Relaxed point defects in RbTlGaAlS4 (C2/c)

Each is one defect in a periodic cell, named by the atoms that it adds and removes. Nearby atoms may have rearranged, and its site needn't be the most stable one. Unless it was free, the lattice is the bulk crystal's, which may come from another functional.

One interstitial Rb atom (Al8Ga8Rb9S32Tl8, charge +1), loosely relaxed in r2SCAN:
65
Lattice="0 -10.4187 0 -10.4241 0 0.0218 2.6277 0 -15.231" pbc="T T T"
S -3.279 -8.42 -13.986
S 2.027 -3.323 -13.998
S -0.508 -6.028 -13.855
S -5.885 -0.591 -13.913
Rb 2.015 -8.423 -13.575
Rb -3.498 -3.106 -13.501
Rb -0.699 -0.447 -13.514
Tl -5.755 -5.91 -13.206
Al -4.549 -9.698 -12.63
Al 0.745 -4.586 -12.608
Ga -7.183 -1.942 -12.571
Ga -1.992 -7.197 -12.536
S -0.667 -3.273 -11.465
S -5.892 -8.428 -11.34
S -8.415 -5.885 -11.282
S -3.27 -5.779 -11.308
S -3.293 -0.613 -11.331
S 1.944 -0.591 -11.335
S -0.655 -8.438 -11.206
S -5.863 -3.242 -11.249
Ga 0.636 -1.97 -10.101
Al -2.011 -9.739 -10
Ga -4.536 -7.155 -10.003
Al -7.19 -4.525 -9.982
Tl -0.473 -5.67 -9.3
Tl -5.733 -0.5 -9.309
Rb -8.469 -8.474 -9.153
Rb -3.215 -3.218 -9.141
S -5.875 -5.828 -8.686
S -8.572 -3.325 -8.664
S -0.726 -0.699 -8.748
S -3.347 -8.54 -8.625
S 0.624 -7.15 -6.517
S -7.124 -9.691 -6.447
S -4.548 -1.938 -6.391
S -1.932 -4.459 -6.317
Rb -4.481 -6.963 -5.958
Rb 0.579 -1.91 -5.992
Tl -1.874 -9.638 -5.876
Tl -6.866 -4.189 -5.93
Al -0.547 -5.817 -5.166
Ga -8.43 -8.357 -5.117
Al -5.801 -0.538 -5.136
Ga -3.219 -3.134 -4.939
S -4.499 -9.581 -3.933
S -9.621 -4.512 -3.872
S -7.225 -1.766 -3.883
S -9.703 -9.759 -3.817
S -7.033 -7.085 -3.833
S -1.885 -7.058 -3.818
S -1.933 -1.838 -3.601
S -4.477 -4.417 -3.536
Ga -0.546 -8.42 -2.559
Al -8.316 -5.806 -2.553
Ga -5.93 -3.004 -2.52
Al -3.307 -0.431 -2.536
Tl -7.195 -9.602 -1.868
Tl -1.139 -5.042 -1.884
Rb -4.498 -7.122 -1.514
Rb -9.724 -1.865 -1.509
S -1.941 -9.629 -1.193
S -9.623 -7.104 -1.181
S -7.151 -4.42 -1.184
S -4.925 -1.352 -1.196
Tl -3.306 -3.587 -0.337

One interstitial Ga atom (Al8Ga9Rb8S32Tl8, charge +3), relaxed in r2SCAN:
65
Lattice="0 -10.4187 0 -10.4241 0 0.0218 2.6277 0 -15.231" pbc="T T T"
S -0.567 -5.892 -14.067
Tl -6.533 -5.269 -14.074
S 2.108 -3.391 -14.092
S -3.355 -8.353 -14.027
S -5.784 -0.703 -14.007
Rb 2.008 -8.6 -13.693
Rb -3.212 -3.244 -13.679
Tl -0.579 -0.735 -13.421
Ga -4.791 -6.899 -12.978
Al -4.47 -9.92 -12.677
Ga -1.724 -7.201 -12.661
Al 0.703 -4.642 -12.688
Ga -7.044 -1.986 -12.6
S -5.761 -8.405 -11.513
S -8.345 -5.962 -11.51
S -3.304 -5.868 -11.549
S -0.632 -3.316 -11.512
S -0.503 -8.557 -11.423
S -5.738 -3.366 -11.397
S -8.443 -0.674 -11.441
S -3.145 -0.688 -11.407
Al -7.135 -4.631 -10.166
Ga 0.691 -2.05 -10.162
Al -1.878 -9.776 -10.109
Ga -4.438 -7.204 -9.942
Rb -8.365 -8.478 -9.167
Rb -3.149 -3.181 -9.169
Tl -0.597 -5.885 -8.959
Tl -6.263 -1.129 -8.96
S -5.833 -5.886 -8.79
S -8.434 -3.38 -8.786
S -0.575 -0.685 -8.835
S -3.034 -8.411 -8.719
S 0.618 -7.136 -6.47
S -4.627 -1.961 -6.47
S -7.172 -9.785 -6.372
S -1.959 -4.583 -6.384
Rb -4.576 -7.186 -5.979
Rb 0.627 -1.969 -6.006
Tl -1.895 -9.718 -5.719
Tl -7.16 -4.547 -5.703
Ga -8.494 -8.424 -5.069
Al -0.623 -5.864 -5.069
Ga -3.319 -3.228 -5.092
Al -5.843 -0.67 -5.076
S -4.558 -9.759 -3.803
S 0.648 -9.744 -3.753
S -7.148 -7.135 -3.766
S -1.98 -7.105 -3.776
S -4.592 -4.578 -3.758
S 0.653 -4.538 -3.784
S -7.206 -1.909 -3.772
S -1.959 -1.933 -3.806
Ga -0.669 -8.405 -2.466
Al -8.492 -5.868 -2.493
Ga -5.846 -3.175 -2.468
Al -3.286 -0.659 -2.5
Tl -7.116 -9.802 -1.905
Tl -2.061 -4.448 -1.916
Rb -4.528 -7.187 -1.621
Rb -9.8 -1.891 -1.623
S -1.985 -9.768 -1.181
S -9.718 -7.119 -1.051
S -7.202 -4.565 -1.149
S -4.533 -1.912 -1.099

One interstitial Ga atom (Al8Ga9Rb8S32Tl8, charge +1), relaxed in r2SCAN:
65
Lattice="0 -10.4187 0 -10.4241 0 0.0218 2.6277 0 -15.231" pbc="T T T"
S -3.36 -8.356 -14.184
S -0.654 -5.847 -14.137
S 1.952 -3.207 -14.109
S -5.889 -0.647 -13.988
Rb 1.969 -8.515 -13.698
Rb -3.389 -3.131 -13.687
Tl -0.302 -0.951 -13.661
Tl -5.781 -5.895 -13.613
Al -4.528 -9.696 -12.845
Ga -1.975 -7.157 -12.794
Al 0.669 -4.569 -12.832
Ga -7.178 -1.986 -12.614
S -0.584 -8.475 -11.561
S 1.956 -5.948 -11.609
S -0.753 -3.292 -11.622
S -3.251 -5.728 -11.536
S -3.29 -0.57 -11.453
S -5.847 -8.49 -11.444
S -5.902 -3.288 -11.278
S 1.952 -0.668 -11.323
Al -1.851 -9.717 -10.255
Ga -4.523 -7.034 -10.248
Al -7.294 -4.665 -10.189
Ga 0.552 -2.074 -10.225
Ga -4.969 -10.176 -9.673
Tl -0.624 -5.869 -9.469
Rb -8.417 -8.509 -9.218
Rb -3.237 -3.196 -9.232
S -3.232 -8.457 -8.91
S -5.922 -5.901 -8.856
S 1.528 -3.698 -8.882
S -0.703 -0.678 -8.891
Tl -6.701 -1.655 -8.346
S 0.75 -7.074 -6.51
S -7.012 -9.677 -6.375
S -1.883 -4.55 -6.441
S -4.335 -1.759 -6.421
Rb -4.486 -7.144 -6.059
Rb 0.627 -2.001 -6.055
Tl -2.022 -9.859 -5.751
Tl -7.365 -4.778 -5.821
Ga -8.457 -8.418 -5.096
Al -0.585 -5.873 -5.127
Ga -3.192 -3.24 -5.087
Al -5.744 -0.614 -5.047
S -9.73 -9.829 -3.862
S -1.915 -7.146 -3.851
S -4.517 -4.614 -3.869
S -7.119 -1.931 -3.879
S -7.086 -7.139 -3.789
S -9.726 -4.566 -3.794
S -1.853 -1.936 -3.771
S -4.492 -9.734 -3.729
Ga -0.568 -8.45 -2.573
Ga -5.793 -3.239 -2.579
Al -8.45 -5.886 -2.498
Al -3.222 -0.684 -2.484
Tl -7.287 -9.618 -1.806
Tl -2.086 -4.407 -1.789
Rb -4.468 -7.182 -1.636
Rb -9.653 -1.996 -1.603
S -1.87 -9.795 -1.233
S -7.119 -4.564 -1.237
S -4.448 -2.029 -1.154
S -9.645 -7.234 -1.143

One interstitial Ga atom (Al8Ga9Rb8S32Tl8, charge +2, atomic moments summing to 0.7 μB), loosely relaxed in r2SCAN:
65
Lattice="0 -10.4187 0 -10.4241 0 0.0218 2.6277 0 -15.231" pbc="T T T"
S -3.367 -8.325 -14.158
S -0.637 -5.844 -14.097
S 1.987 -3.245 -14.098
S -5.874 -0.644 -14.017
Tl -5.766 -5.87 -13.765
Tl -0.217 -1.022 -13.791
Rb 1.906 -8.457 -13.694
Rb -3.33 -3.146 -13.683
Al -4.535 -9.696 -12.877
Ga -1.969 -7.145 -12.764
Al 0.694 -4.571 -12.794
Ga -7.154 -1.979 -12.633
S -0.703 -3.293 -11.555
S -0.593 -8.433 -11.488
S 1.963 -5.919 -11.514
S -3.23 -5.727 -11.487
S -5.855 -8.542 -11.385
S -8.443 -0.612 -11.362
S -3.313 -0.575 -11.421
S -5.836 -3.259 -11.312
Al -1.825 -9.73 -10.224
Ga -4.534 -7.004 -10.232
Al -7.207 -4.618 -10.189
Ga 0.609 -1.999 -10.246
Ga -4.873 -10.09 -9.828
Tl -0.514 -5.766 -9.461
Rb -8.456 -8.484 -9.186
Rb -3.196 -3.227 -9.196
S -3.318 -8.542 -8.889
S -0.679 -0.678 -8.875
S -5.9 -5.883 -8.83
S -8.661 -3.47 -8.821
Tl -6.589 -1.466 -8.566
S 0.691 -7.105 -6.509
S -4.48 -1.861 -6.457
S -7.093 -9.759 -6.391
S -1.919 -4.588 -6.429
Rb -4.522 -7.167 -6.022
Rb 0.611 -2.015 -6.025
Tl -1.989 -9.82 -5.705
Tl -7.331 -4.745 -5.738
Ga -8.501 -8.436 -5.106
Al -0.61 -5.893 -5.11
Ga -3.25 -3.273 -5.106
Al -5.801 -0.661 -5.051
S 0.664 -9.844 -3.871
S -4.53 -9.757 -3.771
S -7.11 -7.171 -3.807
S -1.939 -7.165 -3.825
S -9.756 -4.585 -3.776
S -4.547 -4.638 -3.842
S -7.165 -1.952 -3.836
S -1.907 -1.951 -3.817
Ga -0.587 -8.468 -2.552
Ga -5.816 -3.254 -2.559
Al -8.469 -5.919 -2.506
Al -3.258 -0.697 -2.518
Tl -7.27 -9.666 -1.842
Tl -2.093 -4.433 -1.831
Rb -4.483 -7.211 -1.626
Rb -9.707 -2.001 -1.612
S -1.909 -9.823 -1.239
S -7.141 -4.603 -1.225
S -4.47 -2.025 -1.159
S -9.65 -7.259 -1.131

One interstitial Al atom (Al9Ga8Rb8S32Tl8, charge +3), relaxed in r2SCAN:
65
Lattice="0 -10.4187 0 -10.4241 0 0.0218 2.6277 0 -15.231" pbc="T T T"
S -0.583 -5.882 -14.065
S 2.104 -3.402 -14.095
S -3.37 -8.351 -14.033
Tl -6.501 -5.275 -14.005
S -5.806 -0.708 -14.015
Rb 1.98 -8.577 -13.702
Rb -3.218 -3.23 -13.685
Tl -0.573 -0.74 -13.443
Al -4.731 -6.962 -12.915
Al -4.489 -9.935 -12.688
Ga -1.723 -7.193 -12.658
Al 0.698 -4.63 -12.691
Ga -7.075 -1.988 -12.61
S -5.78 -8.4 -11.533
S -8.377 -5.955 -11.482
S -3.319 -5.864 -11.549
S -0.638 -3.304 -11.512
S 1.973 -0.661 -11.463
S -0.52 -8.558 -11.422
S -5.76 -3.356 -11.394
S -3.158 -0.692 -11.419
Al -7.149 -4.622 -10.159
Ga 0.684 -2.032 -10.163
Al -1.901 -9.775 -10.113
Ga -4.459 -7.204 -9.927
Rb -8.393 -8.494 -9.162
Rb -3.161 -3.191 -9.171
Tl -0.477 -5.768 -8.963
Tl -6.242 -1.108 -8.946
S -5.854 -5.887 -8.783
S -8.448 -3.37 -8.779
S -0.596 -0.682 -8.838
S -3.08 -8.437 -8.721
S 0.624 -7.14 -6.477
S -4.617 -1.96 -6.472
S -7.157 -9.784 -6.379
S -1.95 -4.583 -6.393
Rb -4.568 -7.183 -5.973
Rb 0.633 -1.965 -5.998
Tl -1.901 -9.724 -5.719
Tl -7.153 -4.545 -5.685
Ga -8.485 -8.423 -5.078
Al -0.619 -5.869 -5.076
Ga -3.308 -3.232 -5.096
Al -5.835 -0.671 -5.076
S -4.552 -9.764 -3.801
S -7.144 -7.138 -3.766
S -1.97 -7.114 -3.783
S -4.58 -4.581 -3.764
S -9.765 -4.548 -3.765
S -7.192 -1.915 -3.773
S -1.954 -1.936 -3.808
S -9.767 -9.753 -3.749
Ga -0.65 -8.411 -2.477
Al -8.487 -5.874 -2.485
Ga -5.838 -3.188 -2.466
Al -3.28 -0.665 -2.499
Tl -7.133 -9.79 -1.918
Tl -2.039 -4.464 -1.92
Rb -4.519 -7.191 -1.632
Rb -9.794 -1.902 -1.632
S -1.971 -9.774 -1.19
S -9.719 -7.129 -1.057
S -7.192 -4.568 -1.147
S -4.523 -1.923 -1.101

One interstitial Al atom (Al9Ga8Rb8S32Tl8, charge +2, atomic moments summing to 0.5 μB), loosely relaxed in r2SCAN:
65
Lattice="0 -10.4187 0 -10.4241 0 0.0218 2.6277 0 -15.231" pbc="T T T"
Tl -6.546 -5.183 -14.331
S -3.349 -8.38 -13.96
S -0.62 -5.849 -13.999
S 1.747 -3.047 -14.004
S -5.844 -0.671 -13.953
Rb 2.006 -8.499 -13.679
Rb -3.271 -3.267 -13.663
Tl -0.499 -0.802 -13.403
Al -4.808 -6.915 -12.913
Al 0.651 -4.53 -12.654
Al -4.481 -9.928 -12.625
Ga -1.755 -7.211 -12.61
Ga -7.184 -1.946 -12.584
S -5.772 -8.426 -11.454
S -8.424 -5.893 -11.472
S -3.315 -5.875 -11.489
S -5.813 -3.315 -11.412
S -0.706 -3.311 -11.358
S -0.521 -8.535 -11.345
S -3.165 -0.704 -11.35
S -8.464 -0.592 -11.302
Al -7.152 -4.603 -10.167
Al -1.897 -9.785 -10.059
Ga 0.662 -2.007 -10.081
Ga -4.446 -7.217 -9.916
Rb -8.353 -8.442 -9.157
Rb -3.229 -3.251 -9.164
Tl -0.431 -5.758 -9.139
Tl -6.2 -1.085 -9.047
S -5.85 -5.868 -8.783
S -3.091 -8.455 -8.672
S -8.424 -3.355 -8.743
S -0.613 -0.673 -8.737
S 0.625 -7.168 -6.493
S -4.579 -1.965 -6.46
S -7.144 -9.815 -6.417
S -1.914 -4.577 -6.408
Rb -4.536 -7.193 -5.986
Rb 0.648 -2.015 -5.995
Tl -1.897 -9.748 -5.772
Tl -7.113 -4.54 -5.731
Ga -8.485 -8.466 -5.122
Al -0.609 -5.889 -5.096
Ga -3.256 -3.24 -5.101
Al -5.823 -0.677 -5.088
S -7.099 -7.178 -3.854
S -4.544 -9.779 -3.798
S 0.664 -9.84 -3.848
S -1.964 -7.133 -3.801
S -9.752 -4.582 -3.767
S -4.528 -4.615 -3.801
S -7.17 -1.933 -3.791
S -1.915 -1.944 -3.794
Ga -0.624 -8.471 -2.558
Al -8.436 -5.931 -2.558
Ga -5.787 -3.209 -2.521
Al -3.267 -0.68 -2.502
Tl -7.193 -9.734 -1.931
Tl -2.066 -4.429 -1.9
Rb -4.517 -7.207 -1.596
Rb -9.769 -1.921 -1.584
S -1.942 -9.784 -1.218
S -9.61 -7.293 -1.176
S -7.085 -4.641 -1.25
S -4.498 -1.964 -1.113

One interstitial Tl atom (Al8Ga8Rb8S32Tl9, charge +3), loosely relaxed in r2SCAN:
65
Lattice="0 -10.4187 0 -10.4241 0 0.0218 2.6277 0 -15.231" pbc="T T T"
Tl -1.678 -10.206 -14.246
S -3.346 -8.291 -14.09
S -0.54 -5.838 -14.064
S 2.171 -3.365 -14.053
S -5.765 -0.636 -14.061
Rb 2.047 -8.427 -13.699
Rb -3.209 -3.347 -13.684
Tl 0.386 -1.54 -13.539
Tl -5.826 -5.856 -13.328
Al -4.589 -9.735 -12.675
Al 0.805 -4.688 -12.687
Ga -1.847 -7.039 -12.64
Ga -6.885 -1.99 -12.633
S -3.066 -0.629 -11.698
S -0.52 -8.521 -11.595
S -0.525 -3.23 -11.58
S -8.403 -0.644 -11.545
S -5.86 -8.455 -11.419
S -8.322 -5.901 -11.371
S -3.217 -5.774 -11.412
S -5.663 -3.298 -11.323
Al -1.865 -9.753 -10.274
Ga -4.476 -7.198 -10.12
Al -7.077 -4.551 -10.07
Ga 0.767 -1.976 -10.132
Rb -8.395 -8.398 -9.179
Rb -3.068 -3.081 -9.204
Tl -0.972 -6.19 -9.06
Tl -6.119 -0.904 -8.946
S -0.574 -0.609 -8.927
S -3.098 -8.503 -8.845
S -5.763 -5.852 -8.79
S -8.327 -3.198 -8.748
S 0.53 -7.134 -6.501
S -4.605 -1.837 -6.458
S -7.211 -9.725 -6.377
S -2.006 -4.512 -6.408
Rb -4.604 -7.15 -6.021
Rb 0.583 -1.904 -6.04
Tl -1.974 -9.69 -5.766
Tl -7.122 -4.443 -5.746
Ga -8.577 -8.378 -5.095
Al -0.673 -5.817 -5.123
Ga -3.315 -3.152 -5.088
Al -5.866 -0.576 -5.068
S 0.624 -4.484 -3.858
S -4.6 -9.672 -3.764
S 0.581 -9.727 -3.772
S -7.213 -7.079 -3.812
S -2.037 -7.051 -3.805
S -1.969 -1.865 -3.774
S -7.236 -1.815 -3.787
S -4.601 -4.457 -3.745
Ga -0.671 -8.311 -2.504
Al -8.534 -5.793 -2.517
Ga -5.944 -3.13 -2.487
Al -3.304 -0.584 -2.523
Tl -7.344 -9.563 -1.934
Tl -1.832 -4.609 -1.902
Rb -4.635 -6.985 -1.663
Rb -9.75 -1.922 -1.628
S -2.024 -9.694 -1.161
S -7.243 -4.485 -1.186
S -9.808 -7.02 -1.116
S -4.553 -1.831 -1.072

One interstitial Tl atom (Al8Ga8Rb8S32Tl9, charge +1), relaxed in r2SCAN:
65
Lattice="0 -10.4187 0 -10.4241 0 0.0218 2.6277 0 -15.231" pbc="T T T"
S -3.375 -8.339 -14.18
S 1.92 -3.185 -14.17
S -0.698 -5.799 -14.116
S -5.905 -0.597 -14.059
Rb 1.897 -8.418 -13.713
Rb -3.383 -3.159 -13.73
Tl -0.528 -0.743 -13.572
Tl -5.826 -5.861 -13.516
Al 0.637 -4.494 -12.856
Al -4.569 -9.676 -12.831
Ga -2.023 -7.12 -12.786
Ga -7.217 -1.93 -12.713
S 1.907 -5.872 -11.607
S -0.762 -3.219 -11.632
S -5.918 -8.422 -11.51
S -0.671 -8.431 -11.512
S -3.302 -5.746 -11.483
S -3.291 -0.583 -11.532
S 1.908 -0.574 -11.463
S -5.909 -3.216 -11.37
Ga 0.552 -1.943 -10.278
Al -1.993 -9.696 -10.23
Ga -4.571 -7.111 -10.205
Al -7.305 -4.559 -10.248
Tl -0.634 -5.811 -9.586
Tl -5.55 -0.259 -9.569
Rb -8.513 -8.479 -9.252
Rb -3.174 -3.184 -9.278
S -5.979 -5.832 -8.894
S -8.831 -3.493 -8.927
S -0.726 -0.619 -8.913
S -3.316 -8.475 -8.849
Tl -6.429 -2.724 -7.327
S -6.957 -9.732 -6.458
S 0.669 -7.229 -6.46
S -1.812 -4.543 -6.443
S -3.994 -1.51 -6.418
Rb -4.449 -7.092 -6.091
Rb 0.587 -1.999 -6.083
Tl -7.64 -5.227 -5.882
Tl -1.819 -9.654 -5.803
Ga -8.4 -8.56 -5.098
Al -0.603 -5.901 -5.088
Ga -3.066 -3.171 -5.094
Al -5.591 -0.512 -5.077
S -7.019 -1.92 -4.073
S -4.468 -4.554 -3.99
S -9.683 -9.875 -3.805
S -7.068 -7.209 -3.818
S -1.894 -7.149 -3.783
S -9.678 -4.607 -3.822
S -4.419 -9.65 -3.709
S -1.77 -1.947 -3.684
Ga -5.756 -3.215 -2.694
Ga -0.529 -8.469 -2.528
Al -8.394 -5.913 -2.509
Al -3.173 -0.646 -2.487
Tl -7.212 -9.655 -1.702
Tl -2.177 -4.276 -1.697
Rb -4.458 -7.106 -1.629
Rb -9.537 -2.067 -1.623
S -7.044 -4.548 -1.328
S -1.842 -9.794 -1.19
S -4.479 -1.985 -1.218
S -9.552 -7.267 -1.145

One interstitial Tl atom (Al8Ga8Rb8S32Tl9, charge +2, atomic moments summing to 0.7 μB), loosely relaxed in r2SCAN:
65
Lattice="0 -10.4187 0 -10.4241 0 0.0218 2.6277 0 -15.231" pbc="T T T"
S -3.327 -8.316 -14.172
S 1.93 -3.153 -14.167
S -0.64 -5.754 -14.095
S -5.827 -0.545 -14.079
Rb 1.916 -8.368 -13.722
Rb -3.291 -3.154 -13.727
Tl -0.47 -0.741 -13.554
Tl -5.753 -5.871 -13.507
Al -4.505 -9.647 -12.804
Ga -1.957 -7.107 -12.792
Al 0.706 -4.471 -12.814
Ga -7.15 -1.901 -12.772
S -5.843 -8.39 -11.47
S -0.605 -8.404 -11.502
S 1.962 -5.833 -11.536
S -3.214 -5.728 -11.469
S -5.811 -3.19 -11.457
S -0.624 -3.201 -11.507
S -3.234 -0.56 -11.503
S -8.42 -0.509 -11.492
Al -7.178 -4.507 -10.28
Ga 0.688 -1.834 -10.253
Al -1.942 -9.659 -10.215
Ga -4.46 -7.108 -10.177
Tl -0.696 -5.908 -9.565
Tl -5.631 -0.357 -9.616
Rb -8.449 -8.417 -9.26
Rb -3.079 -3.125 -9.315
S -5.873 -5.771 -8.899
S -8.542 -3.307 -8.883
S -0.63 -0.547 -8.9
S -3.2 -8.419 -8.8
Tl -6.319 -3.218 -7.118
S -7.089 -9.766 -6.473
S 0.597 -7.237 -6.48
S -1.882 -4.563 -6.467
S -4.221 -1.626 -6.462
Rb -4.543 -7.136 -6.109
Rb 0.581 -1.974 -6.119
Tl -1.838 -9.643 -5.813
Tl -7.835 -5.323 -5.833
Ga -8.488 -8.593 -5.105
Al -0.698 -5.925 -5.109
Ga -3.133 -3.235 -5.092
Al -5.765 -0.536 -5.077
S -7.131 -1.968 -4.05
S -4.534 -4.589 -3.975
S -7.144 -7.189 -3.866
S -9.75 -4.608 -3.864
S -9.755 -9.884 -3.795
S -4.498 -9.68 -3.792
S -1.98 -7.171 -3.809
S -1.846 -1.915 -3.797
Ga -5.822 -3.236 -2.683
Ga -0.598 -8.465 -2.535
Al -8.468 -5.911 -2.512
Al -3.241 -0.648 -2.538
Tl -2.18 -4.286 -1.68
Tl -7.25 -9.648 -1.637
Rb -4.479 -7.118 -1.618
Rb -9.598 -2.043 -1.621
S -7.123 -4.564 -1.328
S -4.509 -2.001 -1.26
S -1.921 -9.792 -1.226
S -9.622 -7.257 -1.163

S in place of one Rb atom (Al8Ga8Rb7S33Tl8, charge +1), loosely relaxed in r2SCAN:
64
Lattice="0 -10.4187 0 -10.4241 0 0.0218 2.6277 0 -15.231" pbc="T T T"
S 2.01 -3.261 -14.086
S -5.768 -0.712 -14.111
S -3.311 -8.447 -14.045
S -0.735 -5.758 -13.915
Rb 1.692 -8.191 -13.757
Tl -6.144 -5.533 -13.64
Rb -3.211 -3.318 -13.629
Tl -0.988 -0.35 -13.648
Al -4.511 -9.854 -12.786
Ga -7.039 -2.002 -12.755
Al 0.67 -4.452 -12.684
Ga -2.035 -7.159 -12.613
S -6.038 -8.419 -11.708
S 1.925 -0.433 -11.71
S -0.587 -3 -11.538
S -3.433 -5.848 -11.42
S 1.921 -5.784 -11.384
S -5.788 -3.243 -11.383
S -3.282 -0.68 -11.436
S -0.675 -8.444 -11.332
S -7.485 -9.42 -10.542
Al -2.046 -9.747 -10.129
Al -7.185 -4.472 -10.112
Ga 0.644 -1.865 -10.054
Ga -4.622 -7.126 -10.027
Tl -0.322 -6.149 -9.269
Rb -3.089 -3.331 -9.186
Tl -5.679 -0.793 -8.866
S -3.489 -8.622 -8.782
S -5.972 -5.842 -8.773
S -8.329 -3.035 -8.779
S -0.694 -0.567 -8.794
S 0.571 -7.243 -6.495
S -7.126 -9.844 -6.399
S -1.954 -4.613 -6.373
S -4.613 -2.072 -6.354
Rb -4.596 -7.203 -5.996
Rb 0.621 -1.99 -6.016
Tl -1.765 -9.568 -5.791
Tl -7.034 -4.425 -5.708
Ga -8.463 -8.468 -5.135
Al -0.611 -5.912 -5.095
Ga -3.242 -3.298 -5.013
Al -5.834 -0.688 -5.031
S -9.758 -9.83 -3.81
S -4.546 -9.783 -3.766
S -7.133 -7.15 -3.824
S -1.966 -7.145 -3.779
S -9.759 -4.585 -3.79
S -1.906 -1.963 -3.758
S -4.549 -4.649 -3.712
S -7.188 -1.939 -3.735
Ga -0.603 -8.454 -2.522
Al -8.474 -5.901 -2.511
Ga -5.83 -3.233 -2.454
Al -3.263 -0.688 -2.495
Tl -7.271 -9.642 -1.857
Tl -2.048 -4.445 -1.81
Rb -4.542 -7.198 -1.555
Rb -9.756 -1.971 -1.607
S -1.928 -9.798 -1.207
S -7.171 -4.601 -1.177
S -9.667 -7.228 -1.126
S -4.473 -1.99 -1.09

S in place of one Rb atom (Al8Ga8Rb7S33Tl8, charge +3), relaxed in r2SCAN:
64
Lattice="0 -10.4187 0 -10.4241 0 0.0218 2.6277 0 -15.231" pbc="T T T"
S 1.952 -3.215 -14.063
S -5.766 -0.736 -14.104
S -3.276 -8.511 -14.02
S -0.696 -5.826 -13.888
Rb 1.748 -8.297 -13.742
Tl -6.092 -5.606 -13.654
Rb -3.165 -3.378 -13.655
Tl -0.848 -0.507 -13.69
Al -4.453 -9.938 -12.791
Ga -6.982 -2.088 -12.767
Al 0.694 -4.496 -12.67
Ga -1.977 -7.247 -12.601
S -5.981 -8.542 -11.583
S -0.572 -3.056 -11.488
S -8.323 -0.516 -11.468
S -3.388 -5.928 -11.401
S 1.963 -5.835 -11.394
S -5.752 -3.339 -11.408
S -3.325 -0.756 -11.351
S -0.636 -8.516 -11.277
S -7.204 -9.663 -10.311
Al -1.984 -9.864 -10.14
Al -7.169 -4.509 -10.113
Ga -4.652 -7.113 -10.035
Ga 0.609 -1.994 -9.931
Tl -0.292 -6.061 -9.355
Rb -3.188 -3.382 -9.245
S -3.504 -8.685 -8.766
S -5.975 -5.885 -8.743
S -8.277 -3.092 -8.728
S -0.733 -0.656 -8.719
Tl -5.388 -0.168 -8.334
S 0.593 -7.083 -6.552
S -1.933 -4.541 -6.462
S -4.863 -2.049 -6.531
S -7.226 -9.865 -6.424
Rb -4.553 -7.068 -5.961
Rb 0.634 -1.964 -6.015
Tl -1.801 -9.579 -5.772
Tl -7.362 -4.631 -5.83
Ga -8.539 -8.315 -5.157
Al -0.641 -5.842 -5.118
Ga -3.184 -3.224 -5.131
Al -5.939 -0.676 -5.007
S -4.588 -9.752 -3.858
S 0.652 -9.743 -3.907
S -7.149 -7.1 -3.85
S -4.625 -4.469 -3.925
S -1.944 -1.839 -3.896
S -2 -7.09 -3.823
S 0.611 -4.531 -3.793
S -7.272 -1.899 -3.727
Ga -0.63 -8.391 -2.552
Al -3.307 -0.637 -2.55
Al -8.5 -5.861 -2.515
Ga -5.867 -3.179 -2.49
Tl -2.023 -4.461 -1.853
Tl -7.272 -9.641 -1.841
Rb -4.573 -7.127 -1.559
Rb -9.832 -1.91 -1.601
S -1.95 -9.773 -1.271
S -7.149 -4.59 -1.213
S -9.707 -7.184 -1.145
S -4.476 -1.96 -1.145

S in place of one Rb atom (Al8Ga8Rb7S33Tl8, charge -1), relaxed in r2SCAN:
64
Lattice="0 -10.4187 0 -10.4241 0 0.0218 2.6277 0 -15.231" pbc="T T T"
S 1.868 -3.145 -14.155
S -3.302 -8.397 -14.093
S -5.881 -0.58 -14.084
S -0.655 -5.849 -14.043
Rb -3.306 -3.24 -13.665
Rb 1.864 -8.417 -13.624
Tl -5.683 -6.049 -13.487
Tl -0.586 -0.723 -13.408
Al -4.537 -9.737 -12.763
Al 0.676 -4.495 -12.798
Ga -1.947 -7.182 -12.67
Ga -7.224 -1.889 -12.744
S -8.379 -5.799 -11.57
S -5.915 -8.476 -11.493
S -0.665 -3.243 -11.507
S -5.814 -3.143 -11.473
S -3.242 -0.633 -11.498
S 1.92 -0.538 -11.455
S -0.615 -8.468 -11.379
S -3.264 -5.801 -11.424
Al -7.202 -4.4 -10.302
Al -1.98 -9.759 -10.151
Ga -4.474 -7.282 -10.241
Ga 0.651 -1.932 -10.183
Tl -6.123 -0.313 -9.326
Tl 0.123 -6.085 -9.242
Rb -3.145 -3.208 -9.222
S -5.781 -5.726 -9.009
S -3.328 -8.561 -8.774
S -8.439 -3.241 -8.83
S -0.743 -0.709 -8.841
S -7.321 -6.771 -8.091
S -4.628 -2.029 -6.465
S -7.227 -9.944 -6.359
S 0.432 -7.406 -6.403
S -1.972 -4.665 -6.405
Rb 0.645 -2.019 -6.054
Rb -4.65 -7.278 -6.044
Tl -7.288 -4.702 -5.868
Tl -1.849 -9.704 -5.806
Ga -8.521 -8.566 -5.086
Al -0.703 -5.981 -5.065
Ga -3.305 -3.3 -5.122
Al -5.865 -0.764 -5.067
S -4.574 -9.846 -3.788
S -7.191 -7.218 -3.816
S -2.038 -7.23 -3.759
S -4.566 -4.679 -3.808
S 0.606 -4.65 -3.815
S -1.95 -2.013 -3.803
S 0.641 -9.904 -3.749
S -7.202 -1.97 -3.72
Ga -0.655 -8.518 -2.491
Al -8.521 -5.956 -2.502
Ga -5.851 -3.319 -2.521
Al -3.279 -0.735 -2.506
Tl -7.235 -9.761 -1.791
Tl -2.147 -4.432 -1.767
Rb -4.559 -7.249 -1.589
Rb -9.739 -2.073 -1.591
S -1.983 -9.852 -1.18
S -7.182 -4.66 -1.206
S -9.735 -7.252 -1.117
S -4.483 -2.081 -1.143
